Relaxed structures: Fm-3m Cu(100) on I4/mmm Sr3Ti2O7(001)

5 cells of Cu(100) on 2 of Sr3Ti2O7(001), with [031] along [1-10]; the film is strained by −2.4% and −2.4% in the plane and +2.9% along its normal. The learned potential PET-MAD placed the film on the substrate, for up to three pairs of terminations. DFT then relaxed up to 6 Å on each side of the interface, with the rest of the substrate held and the rest of the film rigid, and the same atoms of each slab alone.

The interface (Cu35O28Sr12Ti8), relaxed in r2SCAN+rVV10:
83
Lattice="3.896 3.896 0 -3.896 3.896 0 0 0 44.8" pbc="T T F"
O -0.004 3.893 6.696
O 3.892 3.893 6.696
Sr -1.94 1.951 6.896
Sr -1.94 5.848 6.896
O -0.001 1.946 8.645
Ti -3.891 3.898 8.605
O -1.949 3.894 8.644
Ti 0.005 3.898 8.605
O 1.947 3.894 8.644
O -0.001 5.842 8.645
Sr -1.943 1.949 10.627
O -0.002 3.894 10.612
O 3.894 3.894 10.612
Sr -1.943 5.845 10.627
Ti 0 0 12.582
O 0 1.948 12.552
O -1.948 3.896 12.552
Ti 0 3.896 12.582
O 1.948 3.896 12.552
O 0 5.844 12.552
Sr -1.948 1.948 14.35
Sr 1.948 1.948 14.35
O 0 0 14.538
O 0 3.896 14.538
O -1.948 1.948 16.825
O 1.948 1.948 16.825
Sr 0 0 17.013
Sr 0 3.896 17.013
Ti -1.948 1.948 18.782
O 0 1.948 18.811
Ti 1.948 1.948 18.782
O -1.948 3.896 18.811
O 1.948 3.896 18.811
O 0 5.844 18.811
O 1.949 1.951 20.742
Sr -0.001 0.003 20.751
Sr 0 3.899 20.752
O 1.948 5.842 20.769
O -0.011 1.941 22.707
Ti -1.948 1.954 22.709
O -1.938 3.888 22.702
O 1.939 3.909 22.714
O 0.011 5.856 22.709
Ti 1.948 1.953 22.761
Sr 0.001 0.007 24.482
Sr -0.001 3.903 24.482
O -1.949 5.836 24.619
O -1.946 1.96 24.748
Cu -1.946 1.98 26.747
Cu 0.385 1.224 27.34
Cu 1.187 3.553 27.346
Cu -1.181 4.316 27.341
Cu -0.377 6.647 27.347
Cu 1.951 1.988 29.117
Cu -0.415 2.763 29.061
Cu -2.718 3.518 29.061
Cu 2.727 4.355 29.062
Cu 0.421 5.109 29.063
Cu 0.39 1.206 30.908
Cu -1.944 1.989 30.91
Cu 1.169 3.55 30.908
Cu -1.161 4.323 30.908
Cu -0.383 6.668 30.908
Cu 1.951 1.989 32.748
Cu -0.386 2.768 32.748
Cu -2.724 3.547 32.748
Cu 2.731 4.327 32.748
Cu 0.393 5.106 32.748
Cu 0.393 1.21 34.558
Cu -1.944 1.989 34.558
Cu 1.173 3.548 34.558
Cu -1.165 4.327 34.558
Cu -0.386 6.665 34.558
Cu 1.95 1.987 36.383
Cu -0.387 2.766 36.383
Cu -2.725 3.545 36.383
Cu 2.729 4.324 36.383
Cu 0.392 5.104 36.383
Cu 0.393 1.207 38.158
Cu -1.945 1.986 38.158
Cu 1.172 3.544 38.158
Cu -1.165 4.324 38.158
Cu -0.386 6.661 38.158

The strained slab of Fm-3m Cu(100) alone (Cu35), relaxed in r2SCAN+rVV10:
35
Lattice="3.896 3.896 0 -3.896 3.896 0 0 0 24" pbc="T T F"
Cu 0.395 1.212 6.543
Cu -1.943 1.991 6.542
Cu 1.173 3.549 6.543
Cu -1.164 4.33 6.543
Cu -0.386 6.667 6.543
Cu 1.952 1.992 8.333
Cu -0.386 2.771 8.332
Cu -2.723 3.55 8.332
Cu 2.732 4.33 8.332
Cu 0.394 5.108 8.332
Cu 0.394 1.213 10.169
Cu -1.944 1.992 10.169
Cu 1.173 3.55 10.168
Cu -1.164 4.33 10.168
Cu -0.385 6.667 10.168
Cu 1.953 1.992 12.002
Cu -0.385 2.771 12.002
Cu -2.722 3.551 12.002
Cu 2.732 4.33 12.002
Cu 0.394 5.109 12.002
Cu 0.395 1.213 13.812
Cu -1.943 1.993 13.812
Cu 1.174 3.551 13.812
Cu -1.164 4.33 13.812
Cu -0.384 6.668 13.812
Cu 1.952 1.99 15.637
Cu -0.386 2.769 15.637
Cu -2.724 3.548 15.637
Cu 2.731 4.328 15.637
Cu 0.393 5.107 15.637
Cu 0.394 1.21 17.413
Cu -1.943 1.989 17.413
Cu 1.173 3.548 17.413
Cu -1.164 4.327 17.413
Cu -0.385 6.664 17.413
